Relaxed point defects in CaAl2C2 (P-3m1)

Each is one defect in a periodic cell, named by the atoms that it adds and removes. Nearby atoms may have rearranged, and its site needn't be the most stable one. Unless it was free, the lattice is the bulk crystal's, which may come from another functional.

Ca in place of one C atom (Al36C35Ca19, charge +1, atomic moments summing to 0.5 μB), loosely relaxed in r2SCAN:
90
Lattice="10.3837 0 0 5.1918 8.9925 0 0 0 12.495" pbc="T T T"
Ca 3.443 0.019 0.003
Ca 5.187 2.986 0.041
Ca 2.031 3.189 0.032
Ca 8.33 3.245 0.016
Ca 10.388 5.961 0.008
Ca 13.835 5.998 0.045
Ca 5.228 8.572 0.007
Ca 6.934 6.002 0.058
Ca 10.342 1.959 0.164
C 3.504 2.022 1.856
C 6.889 2.03 1.855
C 5.189 4.991 1.852
C 8.594 5.045 1.867
C 12.163 5.032 1.857
C 6.936 7.92 1.869
C 13.853 7.938 1.861
C 10.385 7.994 1.85
Al 10.373 4.103 2.241
Al 1.821 0.926 2.267
Al 8.539 0.926 2.302
Al 5.198 0.987 2.319
Al 8.663 7.001 2.321
Al 12.109 7.006 2.321
Al 3.492 4.018 2.358
Al 6.896 4.027 2.36
Al 5.203 6.955 2.358
Al 10.393 2.004 3.942
Al 3.47 2.004 3.986
Al 6.902 2.018 3.998
Al 5.189 4.992 4.039
Al 8.645 5.011 3.986
Al 12.118 5.002 3.981
Al 6.93 7.969 3.991
Al 10.386 7.993 3.997
Al 13.852 7.961 3.997
C 1.726 0.996 4.413
C 8.662 1.002 4.405
C 10.382 3.99 4.408
C 5.195 1.001 4.471
C 3.46 3.998 4.483
C 6.925 4.003 4.485
C 5.198 6.989 4.487
C 8.669 7.003 4.484
C 12.116 6.999 4.475
Ca 0.005 0.004 6.247
Ca 8.658 3.001 6.248
Ca 12.111 2.998 6.248
Ca 5.19 2.991 6.285
Ca 6.929 5.994 6.279
Ca 10.385 6.006 6.254
Ca 13.837 5.99 6.285
Ca 8.664 8.989 6.254
Ca 12.107 8.987 6.256
C 10.382 1.997 8.049
C 3.459 1.994 8.078
C 6.921 1.994 8.075
C 5.187 4.992 8.05
C 8.653 4.997 8.073
C 12.109 4.995 8.075
C 6.924 7.992 8.07
C 10.385 7.993 8.074
C 13.842 7.995 8.071
Al 1.749 0.989 8.521
Al 5.193 0.991 8.547
Al 8.637 0.99 8.519
Al 3.463 3.998 8.543
Al 6.919 4 8.54
Al 10.384 4.017 8.522
Al 5.192 6.989 8.538
Al 8.666 7.002 8.542
Al 12.109 6.999 8.546
Al 10.382 1.996 10.108
Al 3.467 1.996 10.216
Al 6.92 1.997 10.212
Al 5.191 4.996 10.208
Al 8.65 5.01 10.203
Al 12.115 5.003 10.212
Al 6.933 7.984 10.2
Al 10.384 7.993 10.238
Al 13.841 7.988 10.207
C 1.709 1.009 10.722
C 5.198 1.001 10.7
C 8.678 1.01 10.719
C 3.48 4.009 10.68
C 6.906 4.014 10.669
C 10.383 3.973 10.719
C 5.199 6.973 10.664
C 8.657 6.998 10.692
C 12.119 6.998 10.697
Ca 6.952 0.019 12.49

Ca in place of one Al atom (Al35C36Ca19, charge -1), loosely relaxed in r2SCAN:
90
Lattice="10.3837 0 0 5.1918 8.9925 0 0 0 12.495" pbc="T T T"
Ca 3.457 0.004 -0.001
Ca 6.925 0.002 -0.001
Ca 10.385 0.013 0.009
Ca 5.191 3 0.01
Ca 8.662 2.99 0.009
Ca 12.107 2.991 0.014
Ca 3.464 5.994 0.009
Ca 6.922 5.996 0.009
Ca 10.383 5.991 0
C 10.382 1.997 1.709
C 3.47 2.003 1.79
C 6.912 2.002 1.792
C 5.192 4.997 1.811
C 8.646 5.003 1.791
C 12.122 5.002 1.79
C 6.926 7.984 1.791
C 10.383 7.993 1.8
C 13.843 7.982 1.791
Al 1.75 0.993 2.294
Al 5.192 1.001 2.276
Al 8.637 0.99 2.292
Al 3.459 3.996 2.286
Al 6.931 3.996 2.285
Al 10.387 4.018 2.295
Al 5.196 7.004 2.287
Al 8.655 6.995 2.275
Al 12.116 6.995 2.275
Al 3.492 1.98 3.964
Al 6.891 1.979 3.964
Al 5.195 4.998 3.955
Al 8.66 5.036 3.962
Al 12.112 5.032 3.962
Al 6.96 7.98 3.961
Al 10.384 7.994 3.953
Al 13.812 7.977 3.963
Ca 10.378 1.994 4.17
C 5.193 1.007 4.428
C 3.467 4.001 4.429
C 6.931 3.999 4.428
C 5.196 7.003 4.429
C 8.651 6.994 4.425
C 12.122 6.991 4.429
C 1.96 0.873 4.468
C 8.43 0.871 4.476
C 10.388 4.26 4.466
Ca 5.195 2.995 6.233
Ca 6.93 5.997 6.232
Ca 10.385 6.017 6.207
Ca 13.843 5.998 6.234
Ca 8.674 8.983 6.208
Ca 12.097 8.984 6.209
Ca 1.782 3.027 6.274
Ca 8.601 3.028 6.271
Ca 5.192 8.936 6.269
C 10.382 1.999 8.022
C 3.463 2.007 8.057
C 6.916 2.006 8.059
C 5.191 4.996 8.06
C 8.644 4.996 8.06
C 12.121 4.994 8.058
C 6.917 7.985 8.058
C 10.382 7.992 8.075
C 13.848 7.986 8.057
Al 1.738 0.996 8.516
Al 5.192 0.998 8.525
Al 8.649 0.998 8.517
Al 3.472 4.004 8.538
Al 6.916 4.004 8.54
Al 10.385 4.005 8.519
Al 5.193 6.985 8.539
Al 8.657 6.997 8.525
Al 12.114 6.996 8.525
Al 3.462 1.999 10.204
Al 6.922 2 10.205
Al 10.384 1.999 10.205
Al 5.191 4.997 10.221
Al 8.653 4.997 10.205
Al 12.114 4.996 10.204
Al 6.923 7.994 10.204
Al 10.383 7.993 10.21
Al 13.845 7.992 10.205
C 1.734 1.002 10.658
C 5.196 1.003 10.682
C 8.656 1 10.659
C 3.465 4 10.676
C 6.924 4.001 10.679
C 10.387 3.999 10.661
C 5.196 6.995 10.678
C 8.654 6.996 10.682
C 12.118 6.996 10.682

Al in place of one C atom (Al37C35Ca18, charge -1), relaxed in r2SCAN:
90
Lattice="10.3837 0 0 5.1918 8.9925 0 0 0 12.495" pbc="T T T"
Ca 5.192 2.99 0.033
Ca 6.931 6.002 0.037
Ca 13.839 6.001 0.033
Al 10.381 1.997 1.44
C 3.529 2.005 1.849
C 5.188 4.994 1.824
C 8.603 5.054 1.846
C 12.154 5.051 1.847
C 6.948 7.921 1.847
C 10.381 7.992 1.841
C 6.843 2.011 1.856
C 13.818 7.918 1.855
Al 1.903 0.896 2.302
Al 8.474 0.897 2.301
Al 5.191 0.995 2.308
Al 3.464 4 2.309
Al 6.92 4.001 2.306
Al 10.38 4.198 2.303
Al 5.194 6.99 2.306
Al 8.658 6.997 2.306
Al 12.111 6.997 2.308
Al 3.481 2.007 3.995
Al 6.899 2.011 3.994
Al 10.387 2.002 3.963
Al 5.191 4.996 3.979
Al 8.632 5.011 3.996
Al 12.131 5.01 3.995
Al 6.925 7.967 3.995
Al 10.384 7.993 3.991
Al 13.845 7.968 3.993
C 1.759 0.981 4.483
C 5.195 0.994 4.477
C 8.633 0.986 4.48
C 3.468 4.001 4.457
C 6.919 4.003 4.457
C 10.383 4.034 4.482
C 5.195 6.988 4.456
C 8.662 7 4.475
C 12.112 7.001 4.475
Ca 6.924 0.001 6.249
Ca 10.386 0.015 6.241
Ca 8.666 2.992 6.242
Ca 12.104 2.992 6.248
Ca 3.463 0 6.253
Ca 5.192 3 6.263
Ca 3.464 5.996 6.263
Ca 6.921 5.994 6.262
Ca 10.385 5.996 6.256
C 3.465 2.001 8.05
C 6.915 2 8.047
C 10.383 1.998 8.04
C 5.189 4.995 8.034
C 12.116 4.998 8.05
C 6.922 7.987 8.049
C 13.842 7.987 8.048
C 8.646 5 8.05
C 10.381 7.993 8.068
Al 1.721 1.006 8.531
Al 5.194 0.997 8.518
Al 8.667 1.008 8.53
Al 3.467 4.001 8.519
Al 6.921 4 8.517
Al 10.384 3.986 8.532
Al 5.194 6.992 8.517
Al 8.656 6.997 8.519
Al 12.112 6.998 8.518
Al 3.472 1.992 10.183
Al 6.914 1.993 10.181
Al 5.193 4.996 10.199
Al 8.653 5.008 10.183
Al 12.114 5.008 10.184
Al 6.933 7.987 10.182
Al 10.383 7.993 10.206
Al 13.836 7.988 10.18
Al 10.386 2 10.291
C 1.759 0.987 10.634
C 8.635 0.988 10.633
C 6.916 4.004 10.646
C 10.387 4.028 10.635
C 5.195 6.984 10.644
C 5.197 0.998 10.678
C 3.475 4.005 10.652
C 8.659 6.997 10.674
C 12.116 6.999 10.678
Ca 1.873 3.078 12.422
Ca 8.514 3.078 12.415
Ca 5.19 8.834 12.414
Ca 3.442 0.01 12.474
Ca 6.94 0.01 12.468
Ca 10.384 5.972 12.475

Al in place of one Ca atom (Al37C36Ca17, charge +1), loosely relaxed in r2SCAN:
90
Lattice="10.3837 0 0 5.1918 8.9925 0 0 0 12.495" pbc="T T T"
Ca 5.191 2.998 0.012
Ca 8.678 2.979 0.039
Ca 12.088 2.978 0.036
Ca 6.918 6.025 0.039
Ca 10.383 5.995 0.008
Ca 13.848 6.025 0.035
Ca 8.623 8.981 0.034
Ca 12.143 8.979 0.035
C 3.447 1.99 1.799
C 6.933 1.989 1.799
C 10.381 2.01 1.803
C 5.189 5.01 1.8
C 8.653 4.995 1.808
C 12.11 4.996 1.806
C 6.932 7.984 1.805
C 10.381 7.989 1.806
C 13.828 7.982 1.811
Al 1.686 0.974 2.23
Al 8.699 0.97 2.232
Al 5.19 7.049 2.23
Al 5.193 0.999 2.275
Al 3.461 3.997 2.274
Al 6.922 3.996 2.274
Al 10.384 4.007 2.284
Al 8.662 6.989 2.283
Al 12.106 6.99 2.285
Al 3.444 1.988 3.941
Al 6.939 1.987 3.94
Al 5.191 5.017 3.941
Al 10.382 1.992 3.956
Al 8.646 4.992 3.953
Al 12.118 4.992 3.952
Al 6.916 7.995 3.955
Al 10.382 7.999 3.952
Al 13.846 7.994 3.955
C 1.726 0.996 4.437
C 5.193 1.002 4.433
C 8.661 0.996 4.439
C 3.465 3.997 4.433
C 6.921 3.996 4.432
C 10.384 3.995 4.427
C 5.192 7.004 4.438
C 8.651 6.996 4.428
C 12.117 6.995 4.432
Ca 0.002 0.001 6.194
Ca 3.468 -0.001 6.23
Ca 6.916 0 6.23
Ca 1.733 3.002 6.229
Ca 5.193 2.999 6.217
Ca 8.65 3.005 6.23
Ca 6.928 5.991 6.229
Ca 10.385 5.997 6.208
Ca 13.842 5.992 6.23
C 3.439 1.986 8.113
C 6.94 1.986 8.115
C 10.381 2.008 8.071
C 5.19 5.017 8.115
C 8.65 4.995 8.052
C 12.113 4.995 8.051
C 6.928 7.987 8.073
C 10.382 7.994 8.052
C 13.836 7.989 8.075
Al 1.71 0.988 8.505
Al 8.676 0.988 8.506
Al 3.456 4.001 8.55
Al 6.929 4.001 8.548
Al 10.384 4.03 8.51
Al 5.192 7.02 8.506
Al 8.68 6.98 8.511
Al 12.091 6.982 8.511
Al 5.192 0.993 8.55
Al 3.46 1.997 10.237
Al 6.923 1.999 10.238
Al 10.383 2.069 10.171
Al 5.191 4.995 10.237
Al 8.656 4.997 10.223
Al 12.112 4.998 10.22
Al 6.982 7.959 10.171
Al 10.384 7.991 10.221
Al 13.789 7.96 10.173
C 8.745 0.948 10.746
C 1.649 0.953 10.741
C 5.195 0.993 10.697
C 3.456 4.002 10.697
C 6.933 4.003 10.7
C 10.387 4.01 10.679
C 8.664 6.991 10.679
C 12.111 6.992 10.679
C 5.194 7.099 10.747
Al 0.007 0.006 11.8

One C vacancy (Al72C71Ca36, charge +2), relaxed in r2SCAN:
179
Lattice="10.3837 -5.995 -6.2475 0 11.99 -6.2475 10.3837 5.995 6.2475" pbc="T T T"
Al 10.384 3.99 -10.216
Al 8.532 6.925 -10.163
Al 12.237 6.925 -10.163
Al 10.384 1.994 -8.534
Al 8.666 4.962 -8.514
Al 12.103 4.962 -8.514
Al 6.9 8.021 -8.513
Al 10.385 7.992 -8.47
Al 13.868 8.021 -8.513
C 8.655 1.001 -8.062
C 12.114 1.001 -8.062
C 6.929 4 -8.062
C 10.384 3.989 -8.055
C 13.84 4 -8.062
C 5.198 6.998 -8.062
C 8.659 6.997 -8.099
C 12.11 6.997 -8.099
C 15.571 6.998 -8.062
C 3.464 9.993 -8.062
C 6.917 9.996 -8.056
C 10.384 9.985 -8.102
C 13.852 9.996 -8.056
C 17.305 9.993 -8.062
C 10.384 -1.999 -8.048
Ca 10.384 0.003 -6.277
Ca 8.653 2.987 -6.24
Ca 12.116 2.987 -6.24
Ca 6.915 5.99 -6.235
Ca 10.384 5.978 -6.21
Ca 13.854 5.99 -6.235
Ca 5.182 8.997 -6.24
Ca 8.64 9.002 -6.21
Ca 12.129 9.002 -6.21
Ca 15.587 8.997 -6.24
C 10.384 7.994 -4.45
C 8.648 -1.013 -4.442
C 12.121 -1.013 -4.442
C 6.927 1.991 -4.442
C 10.384 1.99 -4.44
C 13.841 1.991 -4.442
C 5.193 4.996 -4.443
C 8.655 4.994 -4.446
C 12.114 4.994 -4.446
C 15.576 4.996 -4.443
C 3.458 8 -4.442
C 6.922 7.995 -4.446
C 13.847 7.995 -4.446
C 17.31 8 -4.442
C 1.717 10.992 -4.44
C 5.185 10.995 -4.439
C 8.651 10.99 -4.445
C 12.118 10.99 -4.445
C 15.583 10.995 -4.439
C 19.051 10.992 -4.44
Al 6.916 -1.994 -3.969
Al 13.852 -1.994 -3.969
Al 5.196 0.997 -3.971
Al 8.658 1.004 -3.965
Al 12.11 1.004 -3.965
Al 15.573 0.997 -3.971
Al 3.462 3.996 -3.973
Al 6.924 3.994 -3.967
Al 10.384 3.991 -3.963
Al 13.845 3.994 -3.967
Al 17.307 3.996 -3.973
Al 1.73 6.999 -3.972
Al 5.19 6.997 -3.967
Al 8.651 6.993 -3.963
Al 12.118 6.993 -3.963
Al 15.579 6.997 -3.967
Al 19.038 6.999 -3.972
Al 3.467 9.993 -3.965
Al 6.917 9.995 -3.963
Al 10.384 9.996 -3.962
Al 13.851 9.995 -3.962
Al 17.301 9.993 -3.965
Al 5.194 12.983 -3.964
Al 8.651 12.99 -3.966
Al 12.118 12.99 -3.966
Al 15.575 12.984 -3.964
Al 10.384 -1.857 -3.916
Al 5.189 -0.997 -2.287
Al 8.619 -0.993 -2.267
Al 12.15 -0.993 -2.267
Al 15.58 -0.997 -2.286
Al 3.471 1.994 -2.3
Al 6.922 1.995 -2.289
Al 10.384 1.995 -2.283
Al 13.846 1.995 -2.289
Al 17.297 1.994 -2.299
Al 1.732 5.006 -2.3
Al 5.195 4.997 -2.291
Al 8.654 4.994 -2.287
Al 12.115 4.994 -2.287
Al 15.574 4.997 -2.291
Al 19.036 5.006 -2.3
Al 3.459 7.994 -2.289
Al 6.921 7.994 -2.287
Al 10.384 7.993 -2.287
Al 13.848 7.994 -2.287
Al 17.31 7.994 -2.288
Al 5.189 10.992 -2.283
Al 8.652 10.992 -2.287
Al 12.117 10.992 -2.287
Al 15.58 10.993 -2.283
Al 6.92 13.991 -2.288
Al 10.384 13.986 -2.291
Al 13.848 13.991 -2.288
C 1.731 1.001 -1.801
C 5.193 0.998 -1.814
C 8.654 0.993 -1.815
C 12.115 0.993 -1.815
C 15.575 0.998 -1.814
C 19.038 1 -1.801
C 3.459 3.995 -1.812
C 6.923 3.994 -1.816
C 10.384 3.993 -1.816
C 13.846 3.994 -1.816
C 17.309 3.996 -1.812
C 5.19 6.996 -1.816
C 8.653 6.995 -1.817
C 12.116 6.995 -1.817
C 15.579 6.996 -1.816
C 6.919 9.995 -1.815
C 10.385 9.993 -1.817
C 13.85 9.995 -1.815
C 8.651 12.991 -1.816
C 12.118 12.991 -1.816
C 10.384 15.99 -1.813
Ca 1.796 3.035 -0.079
Ca 18.973 3.035 -0.079
Ca 3.464 -0.001 -0.029
Ca 6.914 0.007 0.007
Ca 10.384 0.012 0.01
Ca 13.855 0.007 0.008
Ca 17.305 -0.001 -0.029
Ca 5.209 3.001 -0.014
Ca 8.655 3 -0.004
Ca 12.114 3 -0.004
Ca 15.559 3.001 -0.014
Ca 3.473 6.008 -0.014
Ca 6.926 5.997 -0.008
Ca 10.384 5.995 -0.009
Ca 13.843 5.997 -0.008
Ca 17.295 6.008 -0.014
Ca 5.195 8.993 -0.004
Ca 8.654 8.993 -0.008
Ca 12.115 8.993 -0.008
Ca 15.574 8.993 -0.004
Ca 6.924 11.988 -0.004
Ca 10.384 11.987 -0.008
Ca 13.845 11.988 -0.004
Ca 8.649 14.972 -0.015
Ca 12.12 14.973 -0.015
C 3.453 2.01 1.805
C 6.915 1.998 1.806
C 10.384 1.998 1.806
C 13.853 1.999 1.806
C 17.315 2.01 1.805
C 5.188 4.993 1.806
C 8.651 4.997 1.809
C 12.117 4.997 1.809
C 15.581 4.993 1.806
C 6.922 7.991 1.809
C 10.384 7.994 1.81
C 13.846 7.991 1.809
C 8.655 10.993 1.809
C 12.113 10.993 1.809
C 10.384 13.994 1.806
Al 6.918 3.996 2.276
Al 10.384 3.998 2.275
Al 13.85 3.996 2.276
Al 8.657 6.996 2.273
Al 12.112 6.996 2.273
Al 10.384 9.989 2.273
Al 8.646 4.99 3.948
Al 12.123 4.99 3.948
Al 10.384 7.994 3.959
Ca 10.384 5.924 6.17

One Ca vacancy (Al72C72Ca35, charge -2), relaxed in r2SCAN:
179
Lattice="10.3837 -5.995 -6.2475 0 11.99 -6.2475 10.3837 5.995 6.2475" pbc="T T T"
Al 10.384 4.081 -10.249
Al 8.725 6.953 -10.249
Al 12.042 6.953 -10.249
Al 10.384 2.029 -8.542
Al 8.642 4.989 -8.521
Al 12.125 4.989 -8.521
Al 6.949 7.978 -8.542
Al 10.384 8.005 -8.521
Al 13.818 7.978 -8.542
C 10.384 -2.025 -8.054
C 8.657 0.999 -8.06
C 12.11 0.999 -8.06
C 5.193 6.999 -8.06
C 15.574 6.999 -8.06
C 3.438 10.006 -8.054
C 6.919 9.989 -8.06
C 13.848 9.989 -8.06
C 17.329 10.006 -8.054
C 6.904 3.987 -8.026
C 10.384 4.004 -8.026
C 13.863 3.987 -8.026
C 8.659 6.991 -8.025
C 12.109 6.991 -8.025
C 10.384 10.013 -8.026
Ca 10.384 -0.012 -6.253
Ca 10.384 5.995 -6.261
Ca 5.182 8.999 -6.253
Ca 15.585 8.998 -6.253
Ca 8.703 -3.084 -6.248
Ca 6.933 -0.019 -6.248
Ca 5.192 2.998 -6.248
Ca 8.654 2.997 -6.248
Ca 12.113 2.997 -6.248
Ca 3.45 6.014 -6.247
Ca 6.923 5.996 -6.248
Ca 13.845 5.996 -6.248
Ca 8.652 8.992 -6.248
Ca 12.115 8.992 -6.248
Ca 1.681 9.08 -6.247
C 10.384 -3.951 -4.361
C 8.654 -0.994 -4.43
C 12.113 -0.994 -4.43
C 6.928 1.999 -4.437
C 10.384 1.997 -4.433
C 13.839 1.999 -4.437
C 5.195 5 -4.437
C 8.653 4.996 -4.431
C 12.114 4.996 -4.431
C 15.572 5 -4.437
C 3.466 7.991 -4.43
C 6.922 7.994 -4.433
C 10.384 7.994 -4.431
C 13.845 7.994 -4.433
C 17.301 7.991 -4.43
C 1.771 10.967 -4.361
C 5.196 10.987 -4.43
C 8.651 10.986 -4.437
C 12.116 10.986 -4.437
C 15.571 10.987 -4.43
C 18.996 10.967 -4.361
Al 6.93 -2.006 -3.966
Al 13.837 -2.006 -3.966
Al 5.198 1 -3.972
Al 8.654 0.999 -3.964
Al 12.114 0.999 -3.964
Al 15.569 1 -3.972
Al 3.465 4.003 -3.972
Al 6.923 3.998 -3.965
Al 10.384 3.997 -3.965
Al 13.844 3.998 -3.965
Al 17.303 4.003 -3.972
Al 1.727 7.005 -3.966
Al 5.192 6.995 -3.964
Al 8.653 6.995 -3.965
Al 12.114 6.995 -3.965
Al 15.575 6.995 -3.964
Al 19.04 7.005 -3.966
Al 6.922 9.992 -3.964
Al 10.384 9.991 -3.965
Al 13.845 9.992 -3.964
Al 5.181 12.987 -3.966
Al 8.65 12.984 -3.972
Al 12.117 12.984 -3.972
Al 15.586 12.987 -3.966
Al 10.384 -1.991 -3.947
Al 3.468 9.988 -3.947
Al 17.299 9.988 -3.947
Al 5.181 -0.997 -2.282
Al 8.65 -0.994 -2.276
Al 12.117 -0.994 -2.276
Al 15.586 -0.997 -2.282
Al 3.468 2.002 -2.301
Al 6.922 1.999 -2.284
Al 10.384 1.999 -2.283
Al 13.845 1.999 -2.284
Al 17.299 2.002 -2.301
Al 1.727 4.985 -2.282
Al 5.192 4.995 -2.284
Al 8.653 4.996 -2.282
Al 12.114 4.996 -2.282
Al 15.575 4.995 -2.284
Al 19.04 4.985 -2.282
Al 3.464 7.988 -2.275
Al 6.923 7.993 -2.283
Al 10.384 7.993 -2.282
Al 13.844 7.993 -2.283
Al 17.303 7.987 -2.275
Al 5.199 10.991 -2.275
Al 8.654 10.991 -2.284
Al 12.113 10.991 -2.284
Al 15.569 10.991 -2.276
Al 6.93 13.996 -2.282
Al 10.384 13.981 -2.3
Al 13.837 13.996 -2.282
C 1.771 1.023 -1.886
C 18.996 1.023 -1.886
C 10.384 15.941 -1.886
C 5.196 1.003 -1.818
C 8.651 1.004 -1.81
C 12.116 1.004 -1.81
C 15.571 1.003 -1.818
C 3.467 3.999 -1.818
C 6.922 3.997 -1.814
C 10.384 3.997 -1.816
C 13.846 3.997 -1.814
C 17.301 3.999 -1.818
C 5.195 6.99 -1.811
C 8.653 6.995 -1.816
C 12.114 6.995 -1.816
C 15.572 6.991 -1.811
C 6.928 9.991 -1.811
C 10.384 9.993 -1.814
C 13.839 9.991 -1.811
C 8.654 12.984 -1.818
C 12.113 12.985 -1.818
Ca 3.36 0 0
Ca 6.901 0 0
Ca 10.384 0 0
Ca 13.866 0 0
Ca 17.407 0 0
Ca 1.68 2.911 -0.001
Ca 5.182 2.992 0.006
Ca 8.652 2.998 0
Ca 12.115 2.998 0
Ca 15.585 2.992 0.006
Ca 3.45 5.976 0
Ca 6.923 5.994 0
Ca 10.383 5.996 0.014
Ca 13.845 5.994 0
Ca 5.192 8.993 0
Ca 8.654 8.993 0
Ca 12.113 8.993 0
Ca 6.933 12.009 0
Ca 10.384 12.002 0.005
Ca 8.703 15.075 0.001
C 3.438 1.985 1.806
C 6.919 2.002 1.812
C 10.384 1.978 1.779
C 13.848 2.002 1.812
C 17.329 1.985 1.806
C 5.193 4.992 1.812
C 8.658 4.999 1.778
C 12.109 4.999 1.778
C 15.574 4.992 1.812
C 6.904 8.004 1.778
C 10.384 7.986 1.778
C 13.863 8.004 1.778
C 8.657 10.992 1.812
C 12.11 10.992 1.812
C 10.384 14.015 1.806
Al 6.949 4.013 2.294
Al 10.384 3.985 2.273
Al 13.818 4.013 2.294
Al 8.642 7.001 2.273
Al 12.125 7.001 2.273
Al 10.384 9.961 2.294
Al 8.725 5.037 4.002
Al 12.042 5.038 4.002
Al 10.384 7.91 4.002
